Relaxed structures: Pd(111) on MgAl2O4(001) (spinel structure)

The metal film is strained to fit the substrate, and the learned potential PET-MAD placed it. DFT then relaxed the substrate's upper half and the film's two nearest planes, with the rest of the film rigid.

The substrate's slab alone (32 Al, 16 Mg and 64 O atoms), relaxed in r2SCAN+rVV10:
112
Lattice="5.7061 5.7061 0 -11.4121 11.4121 0 0 0 26.68" pbc="T T F"
O 0 2.95 5.5
O 0.004 5.427 5.535
O -5.706 8.656 5.5
O -0.007 8.838 5.535
O -5.702 11.133 5.535
O -0.004 11.315 5.502
O -5.713 14.544 5.535
O -5.71 17.021 5.502
Mg -1.418 1.421 5.718
Mg 1.419 1.432 5.716
O -2.769 3.023 5.719
O 2.767 3.025 5.738
O -2.94 5.535 5.719
O 2.936 5.534 5.738
Mg -7.124 7.127 5.718
Mg -4.287 7.138 5.716
O -8.475 8.73 5.719
O -2.939 8.731 5.738
O -8.646 11.241 5.719
O -2.77 11.241 5.738
Al -1.378 4.291 5.783
Al 1.39 4.299 5.802
Al -7.084 9.997 5.783
Al -4.316 10.005 5.802
Al -1.391 9.967 5.802
Al 1.378 9.973 5.784
Al -7.097 15.674 5.802
Al -4.329 15.679 5.784
Mg -0.001 7.133 6.464
Mg -5.707 12.839 6.464
O -4.114 4.265 7.608
O -1.593 4.294 7.608
O 1.6 4.295 7.634
O 4.105 4.264 7.634
O -9.82 9.971 7.608
O -7.299 10 7.608
O -4.106 10.001 7.634
O -1.601 9.97 7.634
Al -2.826 5.7 7.714
O -4.065 7.128 7.731
O 4.064 7.136 7.731
Al 2.826 8.565 7.715
Al -8.533 11.407 7.714
O -9.771 12.834 7.731
O -1.642 12.842 7.731
Al -2.88 14.271 7.715
Al 2.828 5.705 7.757
O -1.541 7.128 7.762
O 1.539 7.137 7.762
Al -2.83 8.56 7.757
Al -2.878 11.411 7.757
O -7.247 12.835 7.762
O -4.167 12.843 7.762
Al -8.536 14.266 7.757
Mg 0 4.28 8.686
Mg -5.706 9.986 8.686
Mg 0 9.986 8.686
Mg -5.706 15.692 8.686
Al -1.424 1.452 9.616
O -2.848 5.819 9.613
O 2.85 5.922 9.643
Al -4.28 7.108 9.617
Al -7.13 7.158 9.616
O -2.849 8.345 9.644
O 2.849 8.446 9.612
O -8.554 11.526 9.613
O -2.857 11.628 9.643
Al -9.986 12.814 9.617
O -8.555 14.051 9.644
O -2.857 14.152 9.612
O 0.015 0.173 9.741
O -0.015 2.679 9.74
O -5.691 5.879 9.741
Al -1.42 7.106 9.66
Al 1.422 7.16 9.658
O -5.721 8.385 9.74
Al -7.126 12.812 9.66
Al -4.284 12.866 9.658
O -0.014 5.872 9.767
O 0.015 8.394 9.767
O -5.72 11.578 9.767
O -5.691 14.1 9.767
Mg -2.852 4.28 10.908
Mg -8.559 9.986 10.908
O -1.254 1.345 11.636
O 1.255 1.511 11.635
Al -0.019 2.888 11.571
Al -0.008 5.656 11.59
O -6.96 7.051 11.636
O -4.451 7.217 11.635
Al -5.725 8.594 11.571
Al 0.015 8.608 11.591
Al -5.714 11.362 11.59
Al 0.02 11.376 11.572
Al -5.692 14.314 11.591
Al -5.686 17.082 11.572
Mg 2.849 2.861 11.658
Mg 2.861 5.698 11.657
O 1.258 7.046 11.654
O -1.254 7.22 11.655
Mg -2.857 8.567 11.658
Mg -2.846 11.404 11.657
O -4.449 12.752 11.654
O -6.96 12.926 11.655
O -1.147 4.276 11.838
O -6.853 9.982 11.838
O 1.148 9.991 11.84
O -4.558 15.697 11.84
O 1.33 4.278 11.869
O -4.377 9.984 11.869
O -1.328 9.99 11.871
O -7.034 15.696 11.871

The strained film alone (84 Pd atoms), relaxed in r2SCAN+rVV10:
84
Lattice="5.7061 5.7061 0 -11.4121 11.4121 0 0 0 26.68" pbc="T T F"
Pd -0.587 2.257 14.026
Pd 1.315 4.159 14.026
Pd -1.402 4.703 14.026
Pd -4.119 5.246 14.026
Pd 3.218 6.061 14.026
Pd 0.5 6.605 14.026
Pd -2.217 7.148 14.026
Pd -4.934 7.692 14.026
Pd -7.651 8.235 14.026
Pd 2.402 8.507 14.026
Pd -0.315 9.05 14.026
Pd -3.032 9.594 14.026
Pd -5.749 10.137 14.026
Pd -8.466 10.681 14.026
Pd -11.183 11.224 14.026
Pd -1.13 11.496 14.026
Pd -3.847 12.039 14.026
Pd -6.564 12.583 14.026
Pd -9.281 13.126 14.026
Pd -4.662 14.485 14.026
Pd -7.379 15.028 14.026
Pd 0.691 1.365 16.352
Pd 2.593 3.267 16.352
Pd -0.125 3.81 16.352
Pd -2.842 4.354 16.352
Pd 4.495 5.169 16.352
Pd 1.777 5.712 16.352
Pd -0.94 6.256 16.352
Pd -3.657 6.799 16.352
Pd -6.374 7.343 16.352
Pd 3.679 7.614 16.352
Pd 0.962 8.158 16.352
Pd -1.755 8.701 16.352
Pd -4.472 9.245 16.352
Pd -7.189 9.788 16.352
Pd -9.906 10.331 16.352
Pd 0.147 10.603 16.352
Pd -2.57 11.147 16.352
Pd -5.287 11.69 16.352
Pd -8.004 12.233 16.352
Pd -3.385 13.592 16.352
Pd -6.102 14.136 16.352
Pd -0.776 1.002 18.656
Pd 1.126 2.904 18.656
Pd -1.591 3.448 18.656
Pd 3.028 4.806 18.656
Pd 0.311 5.35 18.656
Pd -2.407 5.893 18.656
Pd -5.124 6.437 18.656
Pd 2.213 7.252 18.656
Pd -0.505 7.795 18.656
Pd -3.222 8.339 18.656
Pd -5.939 8.882 18.656
Pd -8.656 9.426 18.656
Pd 1.397 9.697 18.656
Pd -1.32 10.241 18.656
Pd -4.037 10.784 18.656
Pd -6.754 11.328 18.656
Pd -9.471 11.871 18.656
Pd -2.135 12.686 18.656
Pd -4.852 13.23 18.656
Pd -7.569 13.773 18.656
Pd -5.667 15.675 18.656
Pd -0.414 2.452 20.903
Pd 1.488 4.354 20.903
Pd -1.229 4.897 20.903
Pd -3.946 5.44 20.903
Pd 3.39 6.256 20.903
Pd 0.673 6.799 20.903
Pd -2.044 7.342 20.903
Pd -4.762 7.886 20.903
Pd -7.479 8.429 20.903
Pd 2.575 8.701 20.903
Pd -0.142 9.244 20.903
Pd -2.859 9.788 20.903
Pd -5.577 10.331 20.903
Pd -8.294 10.875 20.903
Pd -11.011 11.418 20.903
Pd -0.957 11.69 20.903
Pd -3.675 12.233 20.903
Pd -6.392 12.777 20.903
Pd -9.109 13.32 20.903
Pd -4.49 14.679 20.903
Pd -7.207 15.222 20.903
